Relaxed structures: Fm-3m CaO(100) on R-3 CaPtF6(12-32)

6 cells of CaO(100) on 1 of CaPtF6(12-32), with [03-1] along [2-201]; the film is strained by +4.1% and −4.7% in the plane and +0.4% along its normal. The learned potential PET-MAD placed the film on the substrate, for up to three pairs of terminations. DFT then relaxed up to 6 Å on each side of the interface, with the rest of the substrate held and the rest of the film rigid, and the same atoms of each slab alone.

The interface (60 Ca, 72 F, 48 O and 12 Pt atoms), relaxed in r2SCAN+rVV10:
192
Lattice="7.685 0 0 2.3397 8.9031 0 0 0 53.76" pbc="T T F"
F 2.44 6.225 7.424
F 7.499 6.769 8.24
F 9.304 8.85 8.254
Pt 9.299 7.024 8.94
F 3.867 0.51 9.068
Ca 5.672 7.256 9.444
F 3.431 7.234 9.63
F 1.224 1.139 9.768
F 2.972 3.144 9.785
F 1.569 5.308 9.853
Ca 6.758 1.123 10.371
F 8.409 7.9 10.47
Pt 2.967 1.415 10.564
F 7.036 3.335 10.79
F 6.673 6.039 10.939
F 4.742 1.658 11.3
F 4.544 4.574 11.265
F 5.281 8.496 11.402
Ca 2.381 4.566 11.891
F 2.088 2.293 12.036
Pt 6.286 4.558 12.112
F 2.671 6.781 12.442
F 7.492 0.6 12.458
F 8.046 4.637 12.912
F 7.756 7.787 12.943
F 5.89 3.074 13.28
F 5.535 5.806 13.385
Ca 5.681 8.025 13.692
Pt 9.524 8.025 13.692
F 3.655 1.333 14.047
F 3.154 4.081 14.124
F 1.092 2.356 14.482
F 3.588 8.239 14.521
F 9.21 6.514 14.879
F 6.369 0.359 14.956
Pt 2.841 2.57 15.311
Ca 6.683 2.57 15.311
F 6.997 4.782 15.666
F 6.496 7.53 15.743
F 4.59 2.784 16.14
F 4.433 5.804 16.101
F 2.527 1.059 16.499
F 2.026 3.807 16.575
Ca 2.34 6.019 16.93
Pt 6.182 6.019 16.93
F 2.654 8.23 17.286
F 7.498 2.075 17.362
F 5.435 0.35 17.721
F 7.931 6.233 17.759
F 5.869 4.508 18.118
F 5.367 7.255 18.195
Ca 3.342 0.564 18.55
Pt 7.184 0.564 18.55
F 3.655 2.776 18.905
F 3.154 5.524 18.982
F 1.092 3.798 19.34
F 1.248 0.778 19.379
F 9.21 7.956 19.737
F 6.369 1.801 19.814
Pt 2.841 4.012 20.169
Ca 6.683 4.012 20.169
F 6.997 6.224 20.524
F 4.156 0.069 20.601
F 4.59 4.227 20.998
F 4.433 7.247 20.959
F 2.527 2.501 21.357
F 2.026 5.249 21.433
F 0.397 0.914 21.736
Pt 6.17 7.451 21.744
Ca 2.398 7.557 21.871
F 5.588 2.088 22.367
F 7.947 7.662 22.44
F 7.585 3.787 22.51
F 5.828 5.945 22.916
F 5.292 8.656 22.982
Ca 3.599 1.907 23.287
Pt 7.45 1.924 23.278
F 7.279 0.044 23.922
F 3.812 3.915 24.215
F 3.23 6.679 24.172
F 1.622 1.601 24.43
Ca 7.1 5.078 24.543
F 7.887 7.168 24.844
F 6.852 2.884 24.892
F 4.817 1.063 24.998
F 1.489 4.824 25.325
Pt 3.371 5.236 25.555
Ca 3.276 8.646 25.625
F 5.386 8.065 25.676
F 5.275 5.474 25.807
Pt 7.218 8.424 26.177
F 2.981 6.675 26.828
F 9.027 8.898 26.769
F 3.472 3.93 26.961
F 7.257 6.776 27.2
F 4.181 0.779 27.473
O 0.666 0.776 29.348
Ca 5.895 1.52 29.294
Ca 4.14 4.512 29.297
Ca 2.359 7.444 29.336
Ca 3.008 0.055 29.42
Ca 1.22 3.03 29.382
O 6.53 3.741 29.432
Ca 7.108 5.996 29.376
O 3.541 2.313 29.547
O 1.776 5.239 29.493
O 4.742 6.739 29.48
O 7.749 8.209 29.582
O 2.977 0.059 31.796
Ca 0.612 0.792 31.758
O 5.95 1.537 31.772
Ca 3.577 2.289 31.806
O 1.194 3.014 31.774
Ca 6.514 3.76 31.766
O 4.159 4.508 31.789
Ca 1.794 5.247 31.789
O 7.105 5.982 31.801
Ca 4.738 6.726 31.787
O 2.387 7.473 31.784
Ca 7.705 8.211 31.816
Ca 2.987 0.054 34.188
O 0.62 0.796 34.188
Ca 5.939 1.538 34.188
O 3.572 2.28 34.188
Ca 1.205 3.022 34.188
O 6.524 3.764 34.188
Ca 4.157 4.506 34.188
O 1.79 5.248 34.188
Ca 7.109 5.99 34.188
O 4.742 6.732 34.188
Ca 2.375 7.474 34.188
O 7.694 8.216 34.188
O 2.987 0.054 36.595
Ca 0.62 0.796 36.595
O 5.939 1.538 36.595
Ca 3.572 2.28 36.595
O 1.205 3.022 36.595
Ca 6.524 3.764 36.595
O 4.157 4.506 36.595
Ca 1.79 5.248 36.595
O 7.109 5.99 36.595
Ca 4.742 6.732 36.595
O 2.375 7.474 36.595
Ca 7.694 8.216 36.595
Ca 2.987 0.054 39.002
O 0.62 0.796 39.002
Ca 5.939 1.538 39.002
O 3.572 2.28 39.002
Ca 1.205 3.022 39.002
O 6.524 3.764 39.002
Ca 4.157 4.506 39.002
O 1.79 5.248 39.002
Ca 7.109 5.99 39.002
O 4.742 6.732 39.002
Ca 2.375 7.474 39.002
O 7.694 8.216 39.002
O 2.987 0.054 41.41
Ca 0.62 0.796 41.41
O 5.939 1.538 41.41
Ca 3.572 2.28 41.41
O 1.205 3.022 41.41
Ca 6.524 3.764 41.41
O 4.157 4.506 41.41
Ca 1.79 5.248 41.41
O 7.109 5.99 41.41
Ca 4.742 6.732 41.41
O 2.375 7.474 41.41
Ca 7.694 8.216 41.41
Ca 2.994 0.053 43.807
O 0.616 0.798 43.798
Ca 5.945 1.537 43.807
O 3.568 2.282 43.798
Ca 1.212 3.021 43.807
O 6.519 3.766 43.798
Ca 4.164 4.505 43.807
O 1.786 5.25 43.798
Ca 7.115 5.989 43.807
O 4.738 6.733 43.798
Ca 2.382 7.473 43.807
O 7.689 8.217 43.798
O 2.987 0.053 46.149
O 5.939 1.536 46.149
O 1.205 3.02 46.149
O 4.157 4.504 46.149
O 7.109 5.988 46.149
O 2.375 7.472 46.149
Ca 0.622 0.794 46.184
Ca 3.574 2.278 46.184
Ca 6.526 3.762 46.184
Ca 1.792 5.245 46.184
Ca 4.744 6.729 46.184
Ca 7.696 8.213 46.184

The strained slab of Fm-3m CaO(100) alone (48 Ca and 48 O atoms), relaxed in r2SCAN+rVV10:
96
Lattice="7.685 0 0 2.3397 8.9031 0 0 0 30.24" pbc="T T F"
Ca 3.017 0.096 6.748
Ca 5.969 1.58 6.748
Ca 1.235 3.064 6.748
Ca 4.187 4.548 6.748
Ca 7.139 6.032 6.748
Ca 2.405 7.515 6.748
O 0.648 0.839 6.771
O 3.6 2.323 6.771
O 6.552 3.806 6.771
O 1.818 5.29 6.771
O 4.77 6.774 6.771
O 7.722 8.258 6.771
O 3.016 0.097 9.104
Ca 0.65 0.839 9.114
O 5.967 1.581 9.104
Ca 3.601 2.322 9.114
O 1.234 3.065 9.104
Ca 6.553 3.806 9.114
O 4.185 4.549 9.104
Ca 1.82 5.29 9.114
O 7.137 6.032 9.104
Ca 4.771 6.774 9.114
O 2.404 7.516 9.104
Ca 7.723 8.258 9.114
Ca 3.016 0.098 11.507
O 0.649 0.839 11.507
Ca 5.967 1.581 11.507
O 3.601 2.323 11.507
Ca 1.234 3.065 11.507
O 6.552 3.807 11.507
Ca 4.186 4.549 11.507
O 1.819 5.291 11.507
Ca 7.137 6.033 11.507
O 4.771 6.775 11.507
Ca 2.404 7.517 11.507
O 7.722 8.259 11.507
O 3.016 0.098 13.914
Ca 0.649 0.839 13.914
O 5.967 1.581 13.914
Ca 3.601 2.323 13.914
O 1.234 3.065 13.914
Ca 6.552 3.807 13.914
O 4.186 4.549 13.914
Ca 1.819 5.291 13.914
O 7.137 6.033 13.914
Ca 4.771 6.775 13.914
O 2.404 7.517 13.914
Ca 7.722 8.259 13.914
Ca 3.016 0.098 16.321
O 0.649 0.839 16.321
Ca 5.967 1.581 16.321
O 3.601 2.323 16.321
Ca 1.234 3.065 16.321
O 6.552 3.807 16.321
Ca 4.186 4.549 16.321
O 1.819 5.291 16.321
Ca 7.137 6.033 16.321
O 4.771 6.775 16.321
Ca 2.404 7.517 16.321
O 7.722 8.259 16.321
O 3.016 0.098 18.729
Ca 0.649 0.839 18.729
O 5.967 1.581 18.729
Ca 3.601 2.323 18.729
O 1.234 3.065 18.729
Ca 6.552 3.807 18.729
O 4.186 4.549 18.729
Ca 1.819 5.291 18.729
O 7.137 6.033 18.729
Ca 4.771 6.775 18.729
O 2.404 7.517 18.729
Ca 7.722 8.259 18.729
Ca 3.022 0.097 21.126
O 0.645 0.841 21.117
Ca 5.974 1.581 21.126
O 3.596 2.325 21.117
Ca 1.241 3.064 21.126
O 6.548 3.809 21.117
Ca 4.192 4.548 21.126
O 1.815 5.293 21.117
Ca 7.144 6.032 21.126
O 4.766 6.776 21.117
Ca 2.41 7.516 21.126
O 7.718 8.26 21.117
O 3.016 0.096 23.468
Ca 0.651 0.837 23.502
O 5.968 1.579 23.468
Ca 3.603 2.321 23.502
O 1.234 3.063 23.468
Ca 6.554 3.805 23.502
O 4.186 4.547 23.468
Ca 1.821 5.288 23.502
O 7.137 6.031 23.468
Ca 4.772 6.772 23.502
O 2.404 7.515 23.468
Ca 7.724 8.256 23.502
